Relaxed point defects in PtRe (R-3m)

Each is one defect in a periodic cell, named by the atoms that it adds and removes. Nearby atoms may have rearranged, and its site needn't be the most stable one. Unless it was free, the lattice is the bulk crystal's, which may come from another functional.

One Pt vacancy (Pt23Re24), relaxed in r2SCAN:
47
Lattice="2.7437 -7.9204 -4.5432 5.4874 -6.3363 4.5432 -6.8593 -7.1284 0" pbc="T T T"
Re 0.001 -15.845 -2.275
Re -1.388 -13.475 -2.294
Re 1.373 -13.46 -2.279
Re -2.751 -11.089 -2.275
Re 0.005 -11.085 -2.279
Re 2.738 -11.075 -2.285
Re -1.371 -8.712 -2.27
Re 1.392 -8.699 -2.265
Re 4.085 -8.7 -2.267
Re 2.739 -6.364 -2.267
Re 0.02 -6.348 -2.288
Re 1.372 -3.96 -2.272
Pt 0.045 -19.071 0
Pt 2.704 -19.081 0
Pt 1.378 -16.655 0.003
Pt 4.137 -16.623 0.005
Pt 0.001 -14.263 -0.021
Pt 2.753 -14.261 0.003
Pt 5.587 -14.25 -0.002
Pt -4.11 -11.888 0.001
Pt -1.372 -11.866 -0.023
Pt 1.366 -11.892 0.014
Pt 4.139 -11.896 0.003
Pt -2.767 -9.489 -0.003
Pt 0.006 -9.493 -0.014
Pt 2.743 -9.519 0.023
Pt 5.481 -9.497 -0.001
Pt -4.215 -7.135 0.002
Pt -1.381 -7.124 -0.003
Pt 1.371 -7.122 0.021
Pt 4.116 -7.128 0
Pt -2.765 -4.762 -0.005
Pt -0.006 -4.73 -0.003
Pt -1.332 -2.304 0
Pt 1.327 -2.314 0
Re -1.368 -15.021 2.267
Re 1.352 -15.037 2.288
Re -2.714 -12.685 2.267
Re -0.02 -12.686 2.265
Re 2.743 -12.674 2.27
Re -1.366 -10.31 2.285
Re 1.367 -10.3 2.279
Re 4.122 -10.296 2.275
Re -0.001 -7.925 2.279
Re 2.76 -7.91 2.294
Re 1.371 -5.54 2.275
Re 2.744 -3.168 2.272
